Relaxed crystal structures

LaInO3 (R-3), relaxed in HSE06:
{"group": "R-3", "cell": {"a": 5.804, "c": 15.407}, "sites": [["La", "6c", 0, 0, 0.3686], ["In", "6c", 0, 0, 0.1502], ["O", "18f", 0.3079, 0.0306, 0.2456]]}

LaInO3 (P63cm), relaxed in HSE06:
{"group": "P6_3cm", "cell": {"a": 6.595, "c": 12.412}, "sites": [["La", "2a", 0, 0, 0.272], ["La", "4b", "1/3", "2/3", 0.2408], ["In", "6c", 0.3338, 0, 0.0033], ["O", "6c", 0.3134, 0, 0.1702], ["O", "6c", 0.6466, 0, 0.3369], ["O", "2a", 0, 0, 0.4824], ["O", "4b", "1/3", "2/3", 0.0196]]}

LaGa3O6 (C2/c), relaxed in HSE06:
{"group": "C2/c", "cell": {"a": 10.282, "b": 8.987, "c": 5.519, "beta": 105.2}, "sites": [["La", "4e", 0, 0.3197, 0.25], ["Ga", "4e", 0, 0.9106, 0.25], ["Ga", "8f", 0.2824, 0.1016, 0.2034], ["O", "8f", 0.0981, 0.0866, 0.1165], ["O", "8f", 0.3711, 0.2721, 0.3329], ["O", "8f", 0.3604, 0.0276, 0.9659]]}

LaSbO4 (P21/c), relaxed in HSE06:
{"group": "P2_1/c", "cell": {"a": 7.738, "b": 5.578, "c": 7.762, "beta": 101.59}, "sites": [["La", "4e", 0.3452, 0.7716, 0.0971], ["Sb", "4e", 0.1643, 0.2654, 0.2986], ["O", "4e", 0.1688, 0.1563, 0.0514], ["O", "4e", 0.0549, 0.5818, 0.2118], ["O", "4e", 0.3771, 0.4727, 0.3268], ["O", "4e", 0.3278, 0.0024, 0.3641]]}

La3Ga5O12 (C2), relaxed in HSE06:
{"group": "C2", "cell": {"a": 10.558, "b": 9.746, "c": 5.703, "beta": 105.84}, "sites": [["La", "2a", 0, 0.315, 0], ["La", "2b", 0, 0.6591, 0.5], ["La", "2b", 0, 0.0791, 0.5], ["Ga", "2a", 0, 0.8519, 0], ["Ga", "4c", 0.2886, 0.0937, 0.964], ["Ga", "4c", 0.2845, 0.8995, 0.4463], ["O", "4c", 0.1143, 0.1135, 0.9064], ["O", "4c", 0.1023, 0.8841, 0.3273], ["O", "4c", 0.3819, 0.2462, 0.1091], ["O", "4c", 0.3691, 0.7512, 0.6007], ["O", "4c", 0.3434, 0.033, 0.6974], ["O", "4c", 0.3636, 0.9687, 0.2165]]}

La2ScGa5O12 (C2), relaxed in HSE06:
{"group": "C2", "cell": {"a": 10.333, "b": 9.071, "c": 5.59, "beta": 104.93}, "sites": [["La", "2a", 0, 0.315, 0], ["La", "2b", 0, 0.6737, 0.5], ["Sc", "2b", 0, 0.0823, 0.5], ["Ga", "2a", 0, 0.9007, 0], ["Ga", "4c", 0.2848, 0.0965, 0.9632], ["Ga", "4c", 0.2828, 0.8957, 0.4574], ["O", "4c", 0.1019, 0.0829, 0.8831], ["O", "4c", 0.0997, 0.9009, 0.3584], ["O", "4c", 0.3737, 0.265, 0.0917], ["O", "4c", 0.3701, 0.7284, 0.5882], ["O", "4c", 0.3572, 0.025, 0.7178], ["O", "4c", 0.3622, 0.9665, 0.2209]]}

La3Ga5O12 (Pm), relaxed in HSE06:
{"group": "Pm", "cell": {"a": 5.664, "b": 7.819, "c": 5.366, "beta": 96.42}, "sites": [["Ga", "1a", 0.01, 0, 0.01], ["La", "1a", 0.5544, 0, 0.5207], ["La", "1b", 0.9085, 0.5, 0.011], ["La", "1b", 0.4503, 0.5, 0.4905], ["Ga", "2c", 0.0033, 0.2409, 0.4998], ["Ga", "2c", 0.4244, 0.2506, 0.0229], ["O", "1a", 0.3558, 0, 0.0632], ["O", "1a", 0.9781, 0, 0.3574], ["O", "1b", 0.4859, 0.5, 0.9469], ["O", "1b", -0.0342, 0.5, 0.5745], ["O", "2c", 0.3257, 0.2266, 0.6818], ["O", "2c", 0.8597, 0.1747, 0.8009], ["O", "2c", 0.6767, 0.2687, 0.2886], ["O", "2c", 0.1794, 0.3096, 0.2193]]}
